Relaxed structures: Fm-3m Pt(111) on P63/mmc Ti2InN(0001)

9 cells of Pt(111) on 7 of Ti2InN(0001), with [01-1] along [5-4-10]; the film is strained by −2.9% and −2.9% in the plane and +4.0% along its normal. The learned potential PET-MAD placed the film on the substrate, for up to three pairs of terminations. DFT then relaxed up to 6 Å on each side of the interface, with the rest of the substrate held and the rest of the film rigid, and the same atoms of each slab alone.

The interface (In14N14Pt54Ti28), relaxed in r2SCAN+rVV10:
110
Lattice="-1.5325 7.9629 0 -6.1299 -5.3086 0 0 0 40.32" pbc="T T F"
In -6.138 -3.551 7.303
In -4.606 -0.897 7.303
In -1.541 -0.897 7.303
In -6.138 1.757 7.303
In -3.073 1.757 7.303
In -4.606 4.412 7.303
In -1.541 4.412 7.303
Ti -6.133 -1.774 9.758
Ti -3.068 -1.774 9.758
Ti -4.601 0.88 9.758
Ti -1.536 0.88 9.758
Ti -6.133 3.534 9.758
Ti -3.068 3.534 9.758
Ti -1.536 6.189 9.758
N -4.602 -2.657 10.867
N -6.134 -0.003 10.867
N -3.069 -0.003 10.867
N -0.004 -0.003 10.867
N -4.602 2.651 10.867
N -1.537 2.651 10.867
N -3.069 5.306 10.867
Ti -6.133 -3.543 11.969
Ti -4.601 -0.888 11.969
Ti -1.536 -0.888 11.969
Ti -6.133 1.766 11.969
Ti -3.068 1.766 11.969
Ti -4.601 4.42 11.969
Ti -1.536 4.42 11.969
In -6.13 -1.77 14.325
In -3.065 -1.77 14.325
In -4.597 0.885 14.325
In -1.532 0.885 14.325
In -6.13 3.539 14.325
In -3.065 3.539 14.325
In -1.533 6.193 14.325
Ti -6.137 -3.54 16.689
Ti -4.604 -0.874 16.704
Ti -1.517 -0.879 16.706
Ti -6.121 1.771 16.738
Ti -3.071 1.789 16.698
Ti -4.604 4.416 16.713
Ti -1.517 4.426 16.691
N -4.594 -2.66 17.773
N -6.096 0.006 17.83
N -3.06 -0.003 17.752
N -4.613 2.674 17.845
N -1.539 2.657 17.798
N -3.065 5.324 17.762
N -1.548 7.947 17.816
Ti -6.133 -1.787 18.917
Ti -3.08 -1.758 18.916
Ti -1.55 0.887 18.929
Ti -3.059 3.579 18.927
Ti -1.528 6.106 18.945
Ti -4.506 0.909 18.961
Ti -6.222 3.571 18.955
Pt -1.139 4.281 21.038
Pt -4.643 -1.927 21.059
Pt -2.653 -0.179 21.056
Pt -0.489 1.646 21.058
Pt -3.103 2.4 21.086
Pt -3.626 5.144 21.061
Pt -1.615 6.995 21.21
Pt -5.252 0.707 21.26
Pt -5.601 3.36 21.284
Pt -3.117 -1.632 23.541
Pt -1.582 2.791 23.497
Pt -2.104 5.452 23.549
Pt -5.152 -3.388 23.57
Pt -5.687 -0.764 23.571
Pt -1.092 0.158 23.564
Pt -3.637 1.011 23.573
Pt -6.195 1.913 23.635
Pt -4.11 3.677 23.591
Pt -5.667 -4.84 25.947
Pt -3.613 -3.075 25.945
Pt -6.176 -2.196 25.927
Pt -1.576 -1.302 25.934
Pt -4.13 -0.429 25.941
Pt -6.684 0.458 25.947
Pt -2.091 1.354 25.924
Pt -2.588 4.007 25.927
Pt -4.637 2.235 25.951
Pt -4.654 -1.953 28.286
Pt -2.611 -0.183 28.286
Pt -5.165 0.701 28.286
Pt -0.567 1.586 28.286
Pt -3.122 2.471 28.286
Pt -5.676 3.356 28.286
Pt -1.078 4.24 28.286
Pt -3.632 5.125 28.286
Pt -1.589 6.895 28.286
Pt -5.163 -3.428 30.633
Pt -3.12 -1.658 30.633
Pt -5.674 -0.774 30.633
Pt -1.077 0.111 30.633
Pt -3.631 0.996 30.633
Pt -6.185 1.881 30.633
Pt -1.588 2.765 30.633
Pt -4.142 3.65 30.633
Pt -2.099 5.42 30.633
Pt -5.677 -4.902 33.024
Pt -3.633 -3.132 33.024
Pt -6.188 -2.248 33.024
Pt -1.59 -1.363 33.024
Pt -4.144 -0.478 33.024
Pt -6.698 0.407 33.024
Pt -2.101 1.292 33.024
Pt -4.655 2.176 33.024
Pt -2.612 3.946 33.024

The strained slab of Fm-3m Pt(111) alone (Pt54), relaxed in r2SCAN+rVV10:
54
Lattice="-1.5325 7.9629 0 -6.1299 -5.3086 0 0 0 25.6" pbc="T T F"
Pt -6.356 -2.754 6.871
Pt -4.312 -0.984 6.871
Pt -6.867 -0.1 6.871
Pt -2.269 0.785 6.871
Pt -4.823 1.67 6.871
Pt -7.377 2.555 6.871
Pt -2.78 3.439 6.871
Pt -5.334 4.324 6.871
Pt -3.291 6.094 6.871
Pt -4.933 -2.776 9.259
Pt -2.89 -1.006 9.259
Pt -5.444 -0.121 9.259
Pt -0.846 0.764 9.259
Pt -3.401 1.648 9.259
Pt -5.955 2.533 9.259
Pt -1.357 3.418 9.259
Pt -3.911 4.303 9.259
Pt -1.868 6.072 9.259
Pt -5.584 -4.654 11.618
Pt -3.541 -2.885 11.618
Pt -6.095 -2 11.618
Pt -1.497 -1.115 11.618
Pt -4.051 -0.23 11.618
Pt -6.606 0.655 11.618
Pt -2.008 1.539 11.618
Pt -4.562 2.424 11.618
Pt -2.519 4.194 11.618
Pt -4.641 -1.935 13.969
Pt -2.598 -0.165 13.969
Pt -5.152 0.72 13.969
Pt -0.555 1.604 13.969
Pt -3.109 2.489 13.969
Pt -5.663 3.374 13.969
Pt -1.066 4.259 13.969
Pt -3.62 5.144 13.969
Pt -1.577 6.913 13.969
Pt -5.151 -3.41 16.316
Pt -3.108 -1.64 16.316
Pt -5.662 -0.755 16.316
Pt -1.064 0.129 16.316
Pt -3.619 1.014 16.316
Pt -6.173 1.899 16.316
Pt -1.575 2.784 16.316
Pt -4.129 3.669 16.316
Pt -2.086 5.438 16.316
Pt -5.664 -4.883 18.707
Pt -3.621 -3.114 18.707
Pt -6.175 -2.229 18.707
Pt -1.578 -1.344 18.707
Pt -4.132 -0.46 18.707
Pt -6.686 0.425 18.707
Pt -2.088 1.31 18.707
Pt -4.643 2.195 18.707
Pt -2.599 3.964 18.707
